Relaxed crystal structures

SnGeTe2 (P21/c), relaxed in r2SCAN+rVV10:
{"group": "P2_1/c", "cell": {"a": 8.562, "b": 4.708, "c": 12.015, "beta": 89.25}, "sites": [["Ge", "4e", 0.126, 0.1097, 0.1329], ["Sn", "4e", 0.6289, 0.0963, 0.1135], ["Te", "4e", 0.1131, 0.0124, 0.358], ["Te", "4e", 0.6329, 0.0036, 0.3565]]}

SnGeTe2 (P21/c), relaxed in r2SCAN:
{"group": "P2_1/c", "cell": {"a": 8.548, "b": 4.864, "c": 12.235, "beta": 89.31}, "sites": [["Ge", "4e", 0.1252, 0.1194, 0.1355], ["Sn", "4e", 0.6289, 0.1037, 0.1173], ["Te", "4e", 0.1136, 0.0093, 0.3559], ["Te", "4e", 0.6329, -0.0009, 0.355]]}

Na2Sn3GeAs4 (R3m), relaxed in r2SCAN+rVV10:
{"group": "R3m", "cell": {"a": 3.948, "c": 54.474}, "sites": [["Na", "3a", 0, 0, 0], ["As", "3a", 0, 0, 0.7046], ["Ge", "3a", 0, 0, 0.393], ["Sn", "3a", 0, 0, 0.1015], ["As", "3a", 0, 0, 0.7935], ["Na", "3a", 0, 0, 0.4968], ["As", "3a", 0, 0, 0.201], ["Sn", "3a", 0, 0, 0.8929], ["Sn", "3a", 0, 0, 0.6043], ["As", "3a", 0, 0, 0.2962]]}

Na2Sn3GeAs4 (Cm), relaxed in r2SCAN+rVV10:
{"group": "Cm", "cell": {"a": 6.807, "b": 3.975, "c": 18.295, "beta": 95.4}, "sites": [["Na", "2a", 0, 0, 0], ["As", "2a", 0.6944, 0, 0.1148], ["Ge", "2a", 0.3729, 0, 0.1794], ["Sn", "2a", 0.1423, 0, 0.3079], ["As", "2a", 0.8244, 0, 0.3832], ["Na", "2a", 0.5172, 0, 0.4939], ["As", "2a", 0.2119, 0, 0.6052], ["Sn", "2a", 0.8958, 0, 0.6805], ["Sn", "2a", 0.6218, 0, 0.8146], ["As", "2a", 0.3057, 0, 0.89]]}

NaSrSn3GeAs4 (R3m), relaxed in r2SCAN+rVV10:
{"group": "R3m", "cell": {"a": 4.056, "c": 53.623}, "sites": [["Sr", "3a", 0, 0, 0], ["As", "3a", 0, 0, 0.705], ["Ge", "3a", 0, 0, 0.3944], ["Sn", "3a", 0, 0, 0.1015], ["As", "3a", 0, 0, 0.7929], ["Na", "3a", 0, 0, 0.496], ["As", "3a", 0, 0, 0.1999], ["Sn", "3a", 0, 0, 0.8913], ["Sn", "3a", 0, 0, 0.6018], ["As", "3a", 0, 0, 0.295]]}

NaCaSn3GeAs4 (R3m), relaxed in r2SCAN+rVV10:
{"group": "R3m", "cell": {"a": 4.02, "c": 52.939}, "sites": [["Ca", "3a", 0, 0, 0], ["As", "3a", 0, 0, 0.7024], ["Ge", "3a", 0, 0, 0.3925], ["Sn", "3a", 0, 0, 0.1003], ["As", "3a", 0, 0, 0.7923], ["Na", "3a", 0, 0, 0.4961], ["As", "3a", 0, 0, 0.2008], ["Sn", "3a", 0, 0, 0.8927], ["Sn", "3a", 0, 0, 0.6038], ["As", "3a", 0, 0, 0.2979]]}

NaCaSn3GeAs4 (R-3m), relaxed in r2SCAN+rVV10:
{"group": "R-3m", "cell": {"a": 4.067, "c": 105.867}, "sites": [["Ge", "6c", 0, 0, 0.0118], ["As", "6c", 0, 0, 0.6878], ["Na", "6c", 0, 0, 0.3754], ["As", "6c", 0, 0, 0.0595], ["Sn", "6c", 0, 0, 0.7388], ["Sn", "6c", 0, 0, 0.4273], ["As", "6c", 0, 0, 0.1077], ["Ca", "6c", 0, 0, 0.7914], ["As", "6c", 0, 0, 0.4758], ["Sn", "6c", 0, 0, 0.1558]]}

NaCaSn3GeAs4 (Pm), relaxed in r2SCAN+rVV10:
{"group": "Pm", "cell": {"a": 6.93, "b": 4.013, "c": 9.132, "beta": 104.46}, "sites": [["Ca", "1a", 0, 0, 0], ["Na", "1b", 0.5006, 0.5, -0.0104], ["As", "1a", 0.4166, 0, 0.2121], ["As", "1b", 0.8965, 0.5, 0.217], ["Ge", "1a", 0.7838, 0, 0.3572], ["Sn", "1b", 0.2916, 0.5, 0.3636], ["Sn", "1a", 0.215, 0, 0.6256], ["Sn", "1b", 0.7095, 0.5, 0.6173], ["As", "1a", 0.6012, 0, 0.778], ["As", "1b", 0.0933, 0.5, 0.7811]]}

NaCaSn3GeAs4 (Pm), relaxed in r2SCAN+rVV10:
{"group": "Pm", "cell": {"a": 6.939, "b": 4.01, "c": 17.797, "beta": 97.47}, "sites": [["Ca", "1a", 0, 0, 0], ["Na", "1b", 0.4998, 0.5, 0.0001], ["As", "1a", 0.7054, 0, 0.1105], ["As", "1b", 0.2015, 0.5, 0.1104], ["Ge", "1a", 0.3942, 0, 0.1781], ["Ge", "1b", 0.8915, 0.5, 0.1781], ["Sn", "1a", 0.0989, 0, 0.3018], ["Sn", "1b", 0.602, 0.5, 0.3021], ["As", "1a", 0.7931, 0, 0.3815], ["As", "1b", 0.2944, 0.5, 0.3818], ["Ca", "1a", 0.4963, 0, 0.4882], ["Na", "1b", 0.9963, 0.5, 0.489], ["As", "1a", 0.2011, 0, 0.599], ["As", "1b", 0.6983, 0.5, 0.5986], ["Sn", "1a", 0.8941, 0, 0.6774], ["Sn", "1b", 0.3912, 0.5, 0.6777], ["Sn", "1a", 0.6021, 0, 0.8118], ["Sn", "1b", 0.1052, 0.5, 0.8117], ["As", "1a", 0.2956, 0, 0.8906], ["As", "1b", 0.7979, 0.5, 0.891]]}
